Relaxed point defects in VMg3O4 (Pm-3m)

Each is one defect in a periodic cell, named by the atoms that it adds and removes. Nearby atoms may have rearranged, and its site needn't be the most stable one. Unless it was free, the lattice is the bulk crystal's, which may come from another functional.

One interstitial H atom (HMg12O16V4, net moment 1 μB), relaxed in r2SCAN+U with the lattice free:
33
Lattice="0 4.2659 -4.2659 -0.0166 4.2504 4.2504 8.5324 -0.0167 -0.0167" pbc="T T T"
Mg 2.171 4.253 -2.151
Mg 4.294 2.139 -2.129
O 6.417 2.142 -2.126
Mg 0.005 2.153 -2.115
O 2.215 2.163 -2.105
O 0.026 4.284 -2.059
O 4.301 4.263 -2.146
Mg 6.411 4.269 -2.131
O 2.225 4.145 -0.123
O 8.393 6.453 -0.113
V 4.284 0 -0.002
O 6.402 0.017 0.015
V 8.526 0.018 0.016
Mg 2.171 2.117 -0.015
O 4.301 2.122 -0.004
Mg 6.411 2.137 0.001
O 0.026 2.209 0.016
V 4.31 4.248 -0.019
O 6.482 4.272 0.005
Mg 2.15 6.383 -0.018
O 4.267 6.382 -0.016
Mg 6.372 6.403 -0.024
V 0.087 4.353 0.085
H 0.995 5.245 0.977
O 2.143 2.131 2.129
Mg 4.276 2.116 2.114
O 6.363 2.107 2.105
Mg 8.504 2.12 2.119
Mg 2.15 4.249 2.116
Mg 6.372 4.243 2.135
O 4.267 4.252 2.114
O 8.393 4.154 2.185
O 2.119 4.245 4.243
